Relaxed surfaces of NWRe2 (P-6m2)

Miller indices refer to the conventional cell with roughly a = 2.8 Å, c = 14.5 Å. A slab's termination, or an adsorbate's site, needn't be the most stable one. Unless it was free, the lattice is the bulk crystal's, which may come from another functional.

A (0001) slab (4 N, 8 Re and 4 W atoms), relaxed in r2SCAN:
16
Lattice="2.8303 0 0 0 4.9022 0 0 0 29.1602" pbc="T T F"
N 1.415 0.71 7.715
Re 0 1.679 8.721
Re 1.415 4.039 8.804
Re 1.415 0.81 10.854
Re 0 3.324 10.931
W 1.415 4.102 13.14
W 0 1.651 13.162
N 1.415 0.835 14.584
N 0 3.286 14.576
W 0 1.651 16.021
W 1.415 4.102 15.999
Re 1.415 0.873 18.23
Re 0 3.262 18.306
Re 0 1.588 20.356
Re 1.415 4.13 20.44
N 0 3.161 21.446

A (0001) slab (2 N, 4 Re and 2 W atoms), relaxed in r2SCAN with the first 3 atoms held:
8
Lattice="2.8303 0 0 -1.4151 2.4511 0 0 0 27.75" pbc="T T F"
W 0 1.634 13.158
N 1.415 0.817 14.58
W 0 1.634 16.002
N 1.415 0.817 7.666
Re 0 1.634 8.74
Re 1.415 0.817 10.944
Re 1.415 0.817 18.303
Re 0 1.634 20.356
